Relaxed structures from a DFT study of a Si dangling bond (backed by three O) near the interface of SiO2 on Si0.75Ge0.25(110) strained to Si

They can include metastable forms and reference structures, such as a clean host or a free molecule. Learned potentials proposed many of the starting structures, and made any amorphous part.

A reaction's end (Ge24H8NO73Si128, net moment 1 μB), relaxed in r2SCAN:
234
Lattice="10.8886 0 0 0 11.5491 0 -0.1192 0.8476 31.2664" pbc="T T T"
Si 1.507 0.321 0.63
Si 1.502 4.088 0.566
Si 7.967 6.077 0.633
Si 1.469 7.897 0.643
Si 7.945 2.163 0.655
Si 2.854 6.022 0.712
Si 2.736 9.878 0.706
Si 2.905 2.205 0.784
Si 6.687 4.132 0.843
Si 6.705 8.033 0.838
Si 8.073 9.932 0.822
Si 6.64 0.218 0.858
Si 0.007 0.297 2.499
Si 9.5 2.194 2.463
Si 0.011 4.114 2.455
Si 9.495 6.023 2.463
Ge 0.018 7.946 2.56
Si 9.542 9.918 2.624
Si 4.025 6.048 2.733
Si 3.991 9.904 2.694
Si 5.352 0.246 2.782
Si 4.055 2.18 2.787
Ge 5.403 4.124 2.814
Ge 5.394 7.994 2.792
Si 1.236 0.269 4.535
Si 8.166 2.186 4.47
Si 1.281 4.161 4.489
Si 8.203 6.043 4.5
Si 6.789 0.286 4.617
Ge 2.61 2.198 4.639
Si 2.664 6.044 4.621
Si 1.295 7.937 4.609
Ge 2.64 9.898 4.634
Ge 8.186 9.897 4.608
Si 6.865 4.125 4.66
Si 6.824 7.94 4.672
Si 10.853 0.241 6.508
Ge 9.472 2.17 6.489
Ge -0.017 4.152 6.499
Si 4.085 6.039 6.509
Si 9.496 6.086 6.467
Si -0.024 7.975 6.547
Si 5.458 0.252 6.56
Ge 4.078 2.208 6.588
Si 5.474 4.142 6.556
Si 5.433 7.968 6.57
Si 4.081 9.895 6.562
Si 9.516 9.886 6.585
Ge 8.124 6.059 8.426
Ge 1.345 0.268 8.471
Si 6.792 0.264 8.49
Si 2.704 2.219 8.532
Si 8.127 2.189 8.476
Si 1.335 4.103 8.48
Si 6.776 4.1 8.491
Ge 2.717 6.047 8.477
Si 1.34 7.998 8.472
Si 6.752 8.009 8.522
Si 2.739 9.875 8.499
Si 8.149 9.898 8.501
Si 9.494 2.186 10.395
Si -0.008 4.082 10.409
Si 4.08 6.088 10.436
Ge 9.551 6.063 10.403
Si 0.023 8.019 10.432
Si 9.521 9.901 10.412
Si -0.028 11.822 10.439
Ge 5.409 11.816 10.445
Si 4.014 2.2 10.463
Ge 5.417 4.123 10.457
Si 5.431 7.988 10.477
Si 4.038 9.864 10.463
Si 8.138 2.192 12.324
Si 2.683 2.188 12.395
Si 1.323 4.105 12.351
Si 6.787 4.096 12.411
Ge 2.68 6.067 12.358
Ge 8.139 6.056 12.388
Si 1.31 8.02 12.404
Si 6.746 7.993 12.431
Si 2.712 9.898 12.415
Ge 8.165 9.899 12.385
Si 1.35 11.806 12.359
Si 6.78 11.837 12.402
Si 4.062 2.175 14.308
Ge 9.528 2.219 14.258
Si 5.431 4.076 14.33
Si 0.014 4.156 14.296
Ge 4.106 6.069 14.332
Si 9.535 6.066 14.307
Si -0.025 7.985 14.348
Si 5.423 11.826 14.327
Si 5.429 8.039 14.391
Si 4.033 9.924 14.388
Si 9.49 9.87 14.373
Ge 0.023 11.781 14.354
Si 1.462 4.102 16.151
Ge 8.084 6.061 16.202
Si 2.78 2.171 16.267
Ge 8.204 2.196 16.277
Si 6.748 4.096 16.265
Si 2.734 6.037 16.27
Si 8.085 9.913 16.261
Si 6.758 11.829 16.261
Si 1.355 11.851 16.346
Ge 1.315 7.978 16.359
Si 6.698 8.025 16.387
Si 2.715 9.929 16.377
Si 0.189 4.196 18.06
Si 9.524 5.946 18.055
Si 4.115 2.188 18.217
Si 9.671 2.327 18.179
Si 5.449 4.115 18.232
Si 4.039 5.995 18.207
Si 9.418 9.968 18.166
Si 5.449 11.802 18.211
Si 10.678 7.977 18.25
Si -0.03 11.815 18.27
Si 5.289 7.956 18.354
Si 3.997 9.98 18.379
H 3.205 2.178 19.404
O 8.646 2.753 19.412
O 8.619 5.513 19.38
O 1.038 4.347 19.491
O 6.393 4.113 19.603
O 3.121 5.989 19.583
O 8.519 10.087 19.562
O 6.423 11.736 19.554
O 0.844 11.591 19.659
O 6.098 7.699 19.805
O 3.129 10.274 19.776
Si 7.973 4.134 19.93
Si 1.907 5.348 20.42
Si 7.426 10.856 20.449
Si 0.281 7.93 20.526
Si 1.772 10.646 20.588
O 1.016 6.556 21.025
O 1.075 9.257 21.035
H 9.851 7.962 21.193
Si 6.097 8.216 21.321
O 6.661 9.735 21.347
O 8.259 4.136 21.507
O 8.107 11.888 21.507
O 2.488 4.507 21.671
O 4.616 8.261 22.004
O 1.977 11.456 21.976
O 6.953 7.237 22.322
O 3.142 2.1 22.601
O 4.962 4.018 22.563
Si 3.366 3.698 22.715
Si 8.745 4.63 22.936
Si 7.732 0.869 22.97
O 6.624 2.038 23.007
O 9.186 6.195 23.019
Si 2.113 0.984 23.159
O 9.997 3.758 23.451
Si 8.088 7.297 23.484
O 0.743 1.712 23.649
Si 6.106 3.459 23.567
Si 4.426 8.36 23.602
O 8.397 8.9 23.663
O 9.053 1.315 23.762
O 7.394 4.399 23.837
O 7.03 11.24 23.824
O 3.165 9.268 24.003
Si 10.242 2.325 24.163
O 4.136 6.876 24.209
O 2.947 4.059 24.255
O 5.779 9.001 24.267
Si 7.206 9.748 24.382
O 2.716 11.791 24.484
H 0.39 9.25 24.691
O 0.784 10.098 24.907
O 5.366 3.271 25.02
O 7.804 6.881 25.046
Si 2.387 10.284 24.993
H 6.218 0.93 25.501
Si 3.909 3.802 25.533
Si 3.589 6.684 25.726
O 10.124 2.558 25.776
O 1.984 6.932 25.811
O 7.574 9.981 25.959
O 10.271 7.17 26.099
O 9.051 4.902 26.337
O 4.006 5.227 26.296
Si 8.791 6.501 26.28
N 6.363 0.889 26.512
O 3.335 2.651 26.498
O 2.906 10.063 26.524
O 4.327 7.823 26.588
H 7.088 1.586 26.769
H 5.497 1.225 26.944
Si 9.481 3.469 26.947
Si 0.79 7.044 26.899
Si 6.746 10.745 27.091
Si 4.007 9.209 27.34
O 5.316 10.15 27.331
O 8.131 2.796 27.605
O 8.114 7.076 27.625
O 1.399 1.322 27.76
O 1.016 8.331 27.834
Si 2.67 2.296 27.925
O 0.849 5.778 27.873
O 10.476 3.599 28.21
O 7.529 10.962 28.449
O 2.192 3.663 28.642
O 9.898 12.062 28.554
O 9.702 9.458 28.694
O 3.786 1.496 28.794
Si 0.803 4.481 28.817
O 7.39 4.962 28.865
O 3.77 8.808 28.883
O 5.946 2.822 29.023
Si 7.463 3.374 29.003
Si 7.41 6.564 28.988
Si 0.384 9.193 29.035
Si 0.581 12.143 28.952
O 5.893 7.135 29.057
O 1.14 10.627 29.083
Si 8.989 10.845 29.125
Si 4.81 2.08 29.918
Si 4.746 7.95 29.88
O 8.315 2.926 30.301
O 8.303 6.987 30.275
O 0.724 1.354 30.367
O 0.579 4.864 30.36
O 0.514 8.512 30.483
O 3.803 6.927 30.694
O 8.881 10.92 30.714
O 5.538 0.923 30.766
O 5.518 8.996 30.831
H 3.551 10.755 30.822
O 3.977 3.067 30.873
H 5.621 5.005 30.965

A reaction's end (Ge24H8NO73Si128, net moment 1 μB), relaxed in r2SCAN:
234
Lattice="10.8886 0 0 0 11.5491 0 -0.1192 0.8476 31.2664" pbc="T T T"
Si 1.528 0.327 0.638
Si 1.498 4.074 0.564
Si 7.967 6.094 0.637
Si 1.463 7.894 0.605
Si 7.946 2.16 0.682
Si 2.842 6.014 0.708
Si 2.736 9.872 0.7
Si 2.92 2.21 0.801
Si 6.699 4.138 0.849
Si 6.697 8.041 0.828
Si 8.068 9.944 0.787
Si 6.63 0.222 0.875
Si 0.011 0.295 2.506
Si 9.502 2.193 2.488
Si 0.011 4.115 2.466
Si 9.497 6.027 2.466
Ge 0.024 7.949 2.544
Si 9.539 9.917 2.604
Si 4.018 6.053 2.734
Si 3.985 9.902 2.698
Si 5.345 0.245 2.799
Si 4.063 2.189 2.808
Ge 5.408 4.136 2.817
Ge 5.394 7.998 2.791
Si 1.24 0.267 4.545
Si 8.157 2.19 4.482
Si 1.284 4.159 4.495
Si 8.204 6.046 4.496
Si 6.787 0.282 4.626
Si 2.664 6.048 4.621
Si 1.294 7.943 4.6
Ge 2.643 9.898 4.639
Ge 8.19 9.899 4.595
Ge 2.612 2.199 4.651
Si 6.86 4.133 4.665
Si 6.824 7.945 4.669
Si 10.851 0.243 6.511
Ge 9.466 2.168 6.491
Ge -0.022 4.149 6.498
Si 4.08 6.042 6.515
Si 9.497 6.087 6.468
Si 10.862 7.979 6.545
Si 5.456 0.253 6.565
Ge 4.076 2.205 6.595
Si 5.469 4.143 6.559
Si 5.435 7.97 6.57
Si 4.08 9.895 6.565
Si 9.512 9.887 6.577
Ge 8.122 6.06 8.424
Ge 1.344 0.265 8.473
Si 6.789 0.263 8.493
Si 2.701 2.218 8.535
Si 8.123 2.187 8.474
Si 1.335 4.105 8.481
Si 6.773 4.1 8.497
Ge 2.716 6.048 8.48
Si 1.337 7.993 8.474
Si 6.749 8.004 8.525
Si 2.737 9.871 8.503
Si 8.145 9.896 8.495
Si 9.489 2.185 10.397
Si -0.013 4.084 10.409
Si 4.077 6.083 10.434
Ge 9.542 6.06 10.398
Si 0.016 8.016 10.429
Si 9.513 9.898 10.411
Si -0.034 11.817 10.441
Ge 5.404 11.812 10.447
Si 4.011 2.199 10.469
Ge 5.416 4.122 10.463
Si 5.429 7.985 10.48
Si 4.034 9.861 10.472
Si 8.133 2.189 12.325
Si 2.679 2.186 12.398
Si 1.318 4.099 12.351
Si 6.782 4.091 12.418
Ge 2.677 6.062 12.354
Ge 8.134 6.051 12.384
Si 1.308 8.017 12.406
Si 6.745 7.991 12.437
Si 2.706 9.898 12.421
Ge 8.163 9.897 12.383
Si 1.343 11.804 12.364
Si 6.776 11.832 12.401
Si 4.056 2.169 14.308
Ge 9.518 2.214 14.257
Si 0.007 4.149 14.295
Si 5.427 4.069 14.338
Ge 4.103 6.064 14.33
Si 9.529 6.062 14.306
Si 5.418 11.823 14.321
Si -0.027 7.978 14.353
Si 5.427 8.033 14.399
Si 4.03 9.918 14.392
Si 9.488 9.864 14.37
Ge 0.017 11.78 14.356
Si 1.457 4.096 16.149
Ge 8.076 6.055 16.194
Si 2.778 2.165 16.268
Ge 8.198 2.19 16.275
Si 6.738 4.091 16.279
Si 2.731 6.031 16.26
Si 8.084 9.908 16.255
Si 6.754 11.823 16.253
Ge 1.311 7.969 16.36
Si 6.694 8.021 16.395
Si 2.71 9.921 16.382
Si 1.351 11.846 16.35
Si 9.518 5.942 18.045
Si 0.183 4.191 18.06
Si 4.114 2.182 18.221
Si 9.662 2.322 18.183
Si 4.032 5.995 18.201
Si 10.674 7.97 18.249
Si 9.416 9.961 18.164
Si 5.448 11.795 18.209
Si 5.443 4.113 18.255
Si -0.035 11.808 18.284
Si 5.288 7.947 18.375
Si 3.997 9.974 18.39
O 8.591 5.516 19.347
H 3.187 2.163 19.394
O 8.62 2.76 19.386
O 1.041 4.337 19.477
O 3.078 6.019 19.543
O 8.507 10.067 19.54
O 6.44 11.732 19.524
O 6.386 4.116 19.618
O 0.849 11.583 19.658
O 6.08 7.668 19.816
O 3.124 10.276 19.771
Si 7.97 4.14 19.941
Si 1.905 5.342 20.414
Si 7.429 10.853 20.447
Si 0.274 7.918 20.534
Si 1.772 10.642 20.605
O 0.996 6.536 21.017
O 1.078 9.243 21.018
H 9.835 7.958 21.177
Si 6.098 8.204 21.338
O 6.645 9.725 21.303
O 8.323 4.153 21.491
O 8.123 11.886 21.471
O 2.529 4.504 21.631
O 4.619 8.256 22.017
O 1.971 11.441 21.989
O 6.971 7.231 22.318
O 3.15 2.088 22.533
O 4.986 3.986 22.537
Si 3.393 3.68 22.687
O 6.675 2.042 22.932
Si 7.762 0.849 22.965
Si 8.757 4.623 22.953
O 9.195 6.191 23.035
Si 2.144 0.989 23.164
O 9.995 3.737 23.467
Si 8.09 7.287 23.508
Si 6.125 3.421 23.563
Si 4.439 8.36 23.625
O 9.146 1.248 23.669
O 0.793 1.726 23.671
O 8.408 8.88 23.687
O 7.044 11.19 23.734
O 7.382 4.411 23.804
O 3.187 9.284 24.023
Si 10.259 2.296 24.168
O 2.937 4.036 24.213
O 4.109 6.874 24.202
O 5.801 8.976 24.273
Si 7.225 9.756 24.412
O 2.804 11.819 24.47
H 0.444 9.341 24.91
O 5.34 3.267 24.986
O 0.878 10.187 25.03
Si 2.489 10.33 25.045
O 7.793 6.85 25.06
H 7.519 1.986 25.452
Si 3.892 3.786 25.502
H 5.52 0.833 25.666
Si 3.562 6.668 25.718
O 10.149 2.526 25.778
O 1.958 6.925 25.812
O 7.571 10.009 25.966
O 10.258 7.143 26.12
O 9.041 4.867 26.33
O 3.97 5.206 26.272
Si 8.781 6.464 26.288
N 6.172 0.782 26.433
O 3.304 2.659 26.482
O 3.094 10.124 26.545
O 4.309 7.773 26.6
Si 9.479 3.432 26.944
Si 0.781 7.061 26.913
H 6.046 1.566 27.053
Si 6.701 10.852 27.055
Si 4.106 9.168 27.377
O 5.515 9.884 27.523
O 8.116 7.039 27.641
O 8.182 2.792 27.686
O 1.427 1.341 27.784
O 0.988 8.393 27.795
Si 2.693 2.322 27.927
O 0.874 5.85 27.956
O 10.528 3.619 28.169
O 7.544 11.125 28.397
O 9.932 12.123 28.578
O 2.223 3.695 28.654
O 9.687 9.523 28.685
O 3.782 1.54 28.838
Si 0.823 4.496 28.813
O 3.73 8.731 28.899
Si 7.515 3.36 29.045
O 7.449 4.955 28.977
Si 7.429 6.555 29.013
Si 0.363 9.235 29.013
Si 0.606 12.17 28.968
O 5.981 2.852 29.104
O 5.901 7.09 29.107
O 1.15 10.649 29.118
Si 8.965 10.924 29.08
Si 4.823 2.101 29.938
Si 4.739 7.917 29.885
O 8.319 7.027 30.298
O 0.748 1.376 30.393
O 8.354 2.905 30.364
O 0.572 4.83 30.377
O 0.496 8.526 30.462
O 3.82 6.887 30.732
O 8.858 10.959 30.689
O 5.513 0.93 30.809
H 3.572 10.756 30.836
O 4.005 3.088 30.923
O 5.488 8.977 30.852
H 5.615 5.004 30.992

A reaction's end (Ge24H8NO73Si128, net moment 1 μB), relaxed in r2SCAN:
234
Lattice="10.8886 0 0 0 11.5491 0 -0.1192 0.8476 31.2664" pbc="T T T"
Si 1.548 0.329 0.64
Si 1.478 4.079 0.586
Si 7.977 6.117 0.642
Si 1.492 7.88 0.607
Si 7.974 2.157 0.673
Si 2.857 5.99 0.716
Si 2.916 2.23 0.816
Si 6.735 4.143 0.839
Si 6.67 8.042 0.806
Si 2.699 9.867 0.805
Si 8.046 9.948 0.772
Si 6.628 0.248 0.863
Si 0.018 0.291 2.504
Si 9.511 2.192 2.494
Si 0.001 4.123 2.483
Si 9.492 6.036 2.48
Ge 0.026 7.952 2.54
Si 9.531 9.918 2.59
Si 4.031 6.046 2.739
Si 3.998 9.906 2.724
Si 5.353 0.252 2.796
Si 4.071 2.196 2.815
Ge 5.431 4.134 2.807
Ge 5.396 7.996 2.788
Si 1.247 0.265 4.544
Si 8.162 2.191 4.485
Si 1.288 4.163 4.502
Si 8.204 6.049 4.508
Si 6.792 0.283 4.627
Si 2.67 6.049 4.622
Si 1.304 7.949 4.595
Ge 8.197 9.9 4.593
Ge 2.616 2.201 4.655
Si 6.865 4.133 4.669
Si 6.827 7.949 4.668
Ge 2.653 9.902 4.667
Si 10.858 0.244 6.512
Ge 9.472 2.168 6.492
Ge -0.017 4.15 6.504
Si 4.085 6.044 6.518
Si 9.504 6.09 6.474
Si -0.017 7.98 6.543
Si 5.463 0.255 6.568
Ge 4.079 2.205 6.599
Si 5.472 4.143 6.561
Si 5.44 7.972 6.573
Si 4.088 9.897 6.588
Si 9.519 9.888 6.575
Ge 8.129 6.061 8.429
Ge 1.349 0.265 8.477
Si 6.796 0.264 8.496
Si 2.706 2.218 8.539
Si 8.13 2.188 8.477
Si 1.34 4.106 8.485
Si 6.779 4.101 8.497
Ge 2.722 6.05 8.483
Si 1.342 7.995 8.476
Si 6.755 8.005 8.527
Si 2.741 9.872 8.518
Si 8.152 9.897 8.495
Si 9.494 2.186 10.4
Si -0.007 4.085 10.413
Si 4.083 6.084 10.435
Ge 9.548 6.06 10.403
Si 0.021 8.017 10.432
Si 9.519 9.898 10.413
Si -0.03 11.818 10.443
Si 4.018 2.2 10.472
Ge 5.422 4.123 10.464
Si 5.435 7.986 10.482
Si 4.04 9.861 10.483
Ge 5.411 11.813 10.451
Si 8.139 2.189 12.328
Si 2.684 2.185 12.401
Si 1.324 4.1 12.353
Si 6.788 4.091 12.418
Ge 2.682 6.063 12.355
Ge 8.14 6.051 12.389
Si 1.313 8.018 12.408
Si 6.751 7.991 12.439
Si 2.711 9.898 12.429
Ge 8.169 9.897 12.386
Si 1.348 11.804 12.366
Si 6.782 11.832 12.405
Si 4.062 2.168 14.31
Ge 9.524 2.214 14.261
Si 0.012 4.149 14.296
Si 5.431 4.069 14.335
Ge 4.109 6.064 14.33
Si 9.535 6.062 14.313
Si 5.424 11.822 14.326
Si -0.021 7.978 14.357
Si 5.432 8.033 14.398
Si 4.036 9.918 14.398
Si 9.493 9.864 14.374
Ge 0.023 11.78 14.358
Si 1.465 4.094 16.148
Ge 8.077 6.054 16.199
Si 2.786 2.163 16.27
Ge 8.201 2.189 16.278
Si 6.741 4.089 16.275
Si 2.736 6.031 16.259
Si 8.088 9.907 16.26
Si 6.758 11.822 16.26
Ge 1.318 7.97 16.364
Si 6.697 8.021 16.394
Si 2.72 9.921 16.39
Si 1.359 11.845 16.35
Si 9.52 5.939 18.048
Si 0.184 4.189 18.052
Si 4.12 2.179 18.225
Si 9.667 2.319 18.185
Si 5.445 4.112 18.248
Si 4.036 5.995 18.199
Si 10.678 7.965 18.25
Si 9.425 9.96 18.165
Si 5.462 11.796 18.223
Si -0.026 11.807 18.28
Si 5.295 7.946 18.374
Si 4.008 9.975 18.399
H 3.193 2.164 19.397
O 8.635 2.756 19.397
O 8.609 5.51 19.36
O 1.041 4.335 19.469
O 3.08 6.018 19.54
O 6.459 11.739 19.536
O 6.393 4.113 19.606
O 8.53 10.077 19.55
O 0.854 11.579 19.656
O 6.098 7.663 19.808
O 3.13 10.274 19.778
Si 7.974 4.135 19.942
Si 1.905 5.339 20.406
Si 0.275 7.912 20.535
Si 7.447 10.853 20.457
Si 1.774 10.637 20.606
O 0.998 6.529 21.017
O 1.081 9.236 21.014
H 9.837 7.951 21.181
Si 6.107 8.198 21.331
O 6.657 9.718 21.299
O 8.287 4.144 21.502
O 8.139 11.876 21.498
O 2.527 4.489 21.616
O 4.622 8.25 21.994
O 1.964 11.434 21.991
O 6.973 7.22 22.312
O 4.98 3.965 22.523
O 3.122 2.082 22.562
Si 3.383 3.673 22.682
Si 7.739 0.818 22.988
O 6.648 2.005 22.959
Si 8.745 4.603 22.959
O 9.181 6.169 23.046
Si 2.121 0.969 23.177
O 9.992 3.715 23.453
Si 8.082 7.276 23.511
Si 6.108 3.398 23.553
Si 4.427 8.34 23.602
O 0.751 1.684 23.675
O 8.4 8.865 23.702
O 7.028 11.154 23.743
O 9.066 1.264 23.771
O 7.384 4.357 23.83
O 3.177 9.268 23.998
Si 10.237 2.286 24.184
O 2.946 4.06 24.202
O 4.076 6.846 24.154
O 5.791 8.939 24.261
Si 7.206 9.727 24.435
O 2.772 11.791 24.482
O 5.337 3.23 24.982
H 0.402 9.307 24.952
O 0.853 10.153 24.995
Si 2.463 10.291 25.033
O 7.782 6.836 25.062
Si 3.895 3.78 25.49
Si 3.58 6.646 25.689
O 10.127 2.541 25.79
O 1.977 6.888 25.842
H 5.358 0.9 25.898
O 7.544 9.968 25.991
O 10.267 7.171 26.082
O 9.063 4.891 26.337
O 4.014 5.197 26.255
Si 8.794 6.488 26.283
O 3.242 2.677 26.447
N 6.123 0.787 26.54
O 4.37 7.766 26.512
O 3.055 10.056 26.533
H 6.668 1.628 26.638
Si 0.774 7.069 26.907
Si 9.475 3.454 26.956
Si 6.679 10.851 27.07
Si 4.101 9.116 27.346
O 5.462 9.911 27.515
O 8.147 2.802 27.646
O 8.147 7.072 27.642
O 1.427 1.371 27.805
O 1.001 8.404 27.775
Si 2.672 2.382 27.917
O 0.771 5.877 27.975
O 10.493 3.612 28.206
O 7.56 11.07 28.4
O 2.191 3.762 28.622
O 9.936 12.113 28.583
O 9.713 9.508 28.697
O 3.795 1.677 28.826
Si 0.779 4.523 28.83
O 3.729 8.564 28.832
Si 7.542 3.377 29.047
O 7.616 4.972 28.996
Si 7.493 6.567 29.023
Si 0.393 9.237 29.006
Si 0.611 12.174 28.973
O 5.983 3.001 29.148
O 5.939 7.025 29.118
O 1.166 10.657 29.102
Si 8.979 10.903 29.084
H 4.109 11.059 29.324
Si 4.828 2.209 29.938
Si 4.747 7.834 29.867
H 3.731 10.769 29.893
O 8.353 7.081 30.311
O 0.752 1.366 30.406
O 8.372 2.861 30.351
O 0.549 4.837 30.399
O 0.55 8.525 30.451
O 3.835 6.819 30.739
O 8.866 10.945 30.693
O 5.51 1.022 30.798
O 5.455 8.935 30.827
O 3.991 3.167 30.938
H 5.654 5.01 30.983

A reaction's end (Ge24H8NO73Si128, net moment 1 μB), relaxed in r2SCAN:
234
Lattice="10.8886 0 0 0 11.5491 0 -0.1192 0.8476 31.2664" pbc="T T T"
Si 1.501 0.322 0.628
Si 1.497 4.09 0.561
Si 7.961 6.079 0.63
Si 1.463 7.897 0.641
Si 7.939 2.164 0.654
Si 2.849 6.024 0.71
Si 2.73 9.879 0.704
Si 2.898 2.206 0.781
Si 6.682 4.133 0.84
Si 6.699 8.034 0.836
Si 8.067 9.933 0.82
Si 6.633 0.219 0.857
Si 0 0.298 2.497
Si 9.494 2.195 2.462
Si 0.005 4.115 2.451
Si 9.489 6.023 2.46
Ge 0.012 7.947 2.557
Si 9.536 9.919 2.622
Si 4.019 6.048 2.731
Si 3.985 9.904 2.692
Si 5.345 0.246 2.78
Si 4.048 2.181 2.785
Ge 5.397 4.125 2.812
Ge 5.388 7.995 2.79
Si 1.23 0.269 4.533
Si 8.16 2.187 4.468
Si 1.275 4.161 4.486
Si 8.197 6.043 4.498
Si 6.783 0.286 4.615
Ge 2.604 2.199 4.637
Si 2.658 6.045 4.619
Si 1.289 7.937 4.606
Ge 2.635 9.898 4.632
Ge 8.18 9.898 4.606
Si 6.859 4.125 4.658
Si 6.818 7.94 4.67
Si 10.847 0.241 6.506
Ge 9.466 2.17 6.486
Ge -0.023 4.152 6.496
Si 4.078 6.039 6.507
Si 9.49 6.086 6.464
Si 10.858 7.975 6.544
Si 5.451 0.252 6.558
Ge 4.072 2.208 6.585
Si 5.468 4.142 6.553
Si 5.427 7.968 6.568
Si 4.075 9.895 6.559
Si 9.51 9.886 6.582
Ge 8.117 6.059 8.423
Ge 1.339 0.267 8.469
Si 6.786 0.264 8.488
Si 2.698 2.219 8.53
Si 8.121 2.189 8.474
Si 1.329 4.103 8.477
Si 6.77 4.1 8.489
Ge 2.711 6.047 8.475
Si 1.334 7.998 8.47
Si 6.746 8.009 8.52
Si 2.733 9.875 8.497
Si 8.143 9.898 8.498
Si 9.488 2.185 10.393
Si -0.014 4.082 10.407
Si 4.074 6.087 10.434
Ge 9.545 6.062 10.4
Si 0.017 8.018 10.43
Si 9.515 9.901 10.41
Si -0.034 11.821 10.436
Ge 5.403 11.815 10.442
Si 4.008 2.199 10.461
Ge 5.411 4.122 10.455
Si 5.425 7.987 10.474
Si 4.032 9.864 10.461
Si 8.132 2.191 12.322
Si 1.317 4.104 12.348
Si 2.677 2.187 12.393
Si 6.781 4.095 12.409
Ge 2.674 6.066 12.355
Ge 8.133 6.054 12.385
Si 1.304 8.019 12.402
Si 6.74 7.992 12.428
Si 2.706 9.896 12.413
Ge 8.159 9.898 12.383
Si 1.344 11.805 12.357
Si 6.774 11.836 12.399
Si 4.056 2.173 14.306
Ge 9.522 2.217 14.256
Si 5.425 4.075 14.328
Si 0.008 4.154 14.294
Ge 4.101 6.068 14.33
Si 9.529 6.065 14.304
Si -0.031 7.983 14.346
Si 5.417 11.825 14.324
Si 5.423 8.038 14.388
Si 4.027 9.923 14.386
Si 9.484 9.868 14.371
Ge 0.018 11.779 14.352
Si 1.457 4.101 16.148
Ge 8.078 6.059 16.199
Si 2.774 2.169 16.265
Ge 8.197 2.194 16.274
Si 6.742 4.095 16.263
Si 2.728 6.036 16.267
Si 8.079 9.911 16.258
Si 1.35 11.85 16.344
Si 6.751 11.827 16.259
Ge 1.31 7.976 16.356
Si 6.692 8.024 16.384
Si 2.709 9.928 16.375
Si 0.183 4.194 18.056
Si 9.518 5.944 18.052
Si 4.109 2.187 18.215
Si 9.665 2.326 18.176
Si 5.444 4.113 18.229
Si 4.033 5.993 18.204
Si 10.673 7.976 18.247
Si 9.413 9.967 18.163
Si 5.442 11.8 18.209
Si -0.036 11.813 18.267
Si 5.283 7.955 18.35
Si 3.99 9.978 18.378
H 3.198 2.178 19.402
O 8.639 2.752 19.408
O 8.614 5.512 19.378
O 1.032 4.346 19.487
O 6.388 4.112 19.6
O 3.115 5.987 19.58
O 8.515 10.087 19.56
O 6.418 11.735 19.552
O 0.837 11.588 19.658
O 6.095 7.697 19.8
O 3.12 10.269 19.775
Si 7.968 4.132 19.927
Si 1.901 5.346 20.416
Si 7.421 10.855 20.447
Si 0.274 7.927 20.522
Si 1.764 10.643 20.587
O 1.011 6.554 21.021
O 1.065 9.255 21.037
H 9.844 7.958 21.189
Si 6.096 8.213 21.316
O 6.656 9.733 21.343
O 8.256 4.133 21.504
O 8.102 11.887 21.505
O 2.482 4.504 21.667
O 4.615 8.257 22
O 1.967 11.452 21.977
O 6.952 7.235 22.317
O 3.135 2.097 22.598
O 4.956 4.014 22.559
Si 3.359 3.695 22.711
Si 8.74 4.628 22.934
Si 7.727 0.867 22.968
O 6.619 2.037 23.005
O 9.182 6.193 23.018
Si 2.107 0.982 23.159
O 9.991 3.755 23.449
Si 8.085 7.295 23.481
O 0.737 1.709 23.65
Si 6.099 3.458 23.564
Si 4.425 8.357 23.598
O 8.396 8.899 23.659
O 9.047 1.312 23.761
O 7.387 4.398 23.833
O 7.024 11.237 23.821
O 3.167 9.27 23.995
Si 10.236 2.323 24.163
O 2.941 4.058 24.25
O 4.132 6.874 24.206
O 5.779 8.995 24.264
Si 7.205 9.746 24.379
H 0.413 9.27 24.531
O 2.711 11.789 24.482
O 0.785 10.063 24.921
O 5.358 3.27 25.017
O 7.797 6.88 25.043
Si 2.386 10.28 24.99
H 6.21 0.931 25.502
Si 3.901 3.801 25.529
Si 3.581 6.684 25.722
O 10.117 2.556 25.775
O 1.978 6.935 25.802
O 7.573 9.981 25.956
O 10.262 7.166 26.097
O 9.039 4.899 26.334
O 3.997 5.226 26.292
Si 8.783 6.5 26.277
N 6.358 0.887 26.513
O 3.327 2.65 26.494
O 2.905 10.068 26.521
O 4.319 7.822 26.586
H 7.082 1.585 26.77
H 5.492 1.221 26.947
Si 9.474 3.47 26.946
Si 0.784 7.048 26.89
Si 6.744 10.743 27.088
Si 4.003 9.209 27.337
O 5.314 10.145 27.326
O 8.127 2.794 27.607
O 8.106 7.075 27.622
O 1.394 1.321 27.759
O 1.012 8.33 27.831
Si 2.664 2.296 27.922
O 0.85 5.779 27.863
O 10.472 3.603 28.207
O 7.524 10.959 28.447
O 2.187 3.663 28.64
O 9.893 12.061 28.552
O 9.697 9.456 28.694
O 3.782 1.497 28.791
Si 0.8 4.486 28.811
O 7.386 4.962 28.865
O 3.766 8.81 28.881
O 5.942 2.824 29.023
Si 7.459 3.375 29.004
Si 7.404 6.564 28.986
Si 0.38 9.192 29.032
Si 0.576 12.142 28.951
O 5.886 7.135 29.056
O 1.135 10.627 29.081
Si 8.984 10.843 29.123
Si 4.804 2.081 29.916
Si 4.74 7.951 29.878
O 8.31 2.926 30.302
O 8.297 6.99 30.272
O 0.718 1.353 30.365
O 0.576 4.87 30.354
O 0.51 8.512 30.481
O 3.796 6.929 30.692
O 8.875 10.921 30.712
O 5.532 0.923 30.764
O 5.512 8.998 30.83
H 3.546 10.754 30.82
O 3.97 3.067 30.871
H 5.615 5.006 30.963
